Relaxed structures: Y3Rh2

One point defect at a time was put into Y3Rh2: H interstitial; N interstitial. The perfect cell has 30 atoms. Its lattice was held, and the atoms relaxed.

Y3Rh2 (R-3), relaxed in r2SCAN:
{"group": "R-3", "cell": {"a": 8.592, "c": 16.431}, "sites": [["Rh", "18f", 0.0194, 0.617, 0.5685], ["Y", "3a", 0, 0, 0], ["Y", "6c", 0, 0, 0.203], ["Y", "18f", 0.0134, 0.2603, 0.5945]]}

Y3Rh2 (R-3), relaxed in PBEsol:
{"group": "R-3", "cell": {"a": 8.501, "c": 16.213}, "sites": [["Rh", "18f", 0.02, 0.6161, 0.5689], ["Y", "3a", 0, 0, 0], ["Y", "6c", 0, 0, 0.203], ["Y", "18f", 0.0124, 0.2582, 0.5942]]}

A neutral H interstitial in Y3Rh2 (R-3), 30-atom cell, relaxed in r2SCAN:
{"group": "R-3", "cell": {"a": 8.592, "c": 32.862}, "sites": [["H", "3a", 0, 0, 0], ["Rh", "18f", 0.0198, 0.6177, 0.465], ["Rh", "18f", 0.0223, 0.6093, 0.9654], ["Y", "6c", 0, 0, 0.1486], ["Y", "6c", 0, 0, 0.2503], ["Y", "6c", 0, 0, 0.3527], ["Y", "18f", 0.0111, 0.2611, 0.4527], ["Y", "18f", 0.0166, 0.254, 0.954]]}

A neutral H interstitial in Y3Rh2 (R-3), 30-atom cell, relaxed in PBEsol:
{"group": "R-3", "cell": {"a": 8.501, "c": 32.427}, "sites": [["H", "3a", 0, 0, 0], ["Rh", "18f", 0.0204, 0.6166, 0.465], ["Rh", "18f", 0.022, 0.6093, 0.9652], ["Y", "6c", 0, 0, 0.1486], ["Y", "6c", 0, 0, 0.2503], ["Y", "6c", 0, 0, 0.3526], ["Y", "18f", 0.0104, 0.2588, 0.4529], ["Y", "18f", 0.0151, 0.2523, 0.954]]}

A neutral N interstitial in Y3Rh2 (R-3), 30-atom cell, relaxed in r2SCAN:
{"group": "R-3", "cell": {"a": 8.592, "c": 32.862}, "sites": [["N", "3a", 0, 0, 0], ["Rh", "18f", 0.0185, 0.6178, 0.4641], ["Rh", "18f", 0.0267, 0.6002, 0.9643], ["Y", "6c", 0, 0, 0.1496], ["Y", "6c", 0, 0, 0.2506], ["Y", "6c", 0, 0, 0.354], ["Y", "18f", 0.0085, 0.2615, 0.4534], ["Y", "18f", 0.0206, 0.2446, 0.9574]]}

A neutral N interstitial in Y3Rh2 (R-3), 30-atom cell, relaxed in PBEsol:
{"group": "R-3", "cell": {"a": 8.501, "c": 32.427}, "sites": [["N", "3a", 0, 0, 0], ["Rh", "18f", 0.0191, 0.6167, 0.4642], ["Rh", "18f", 0.0256, 0.6006, 0.9642], ["Y", "6c", 0, 0, 0.1495], ["Y", "6c", 0, 0, 0.2505], ["Y", "6c", 0, 0, 0.3537], ["Y", "18f", 0.0081, 0.2593, 0.4535], ["Y", "18f", 0.0183, 0.2435, 0.9571]]}
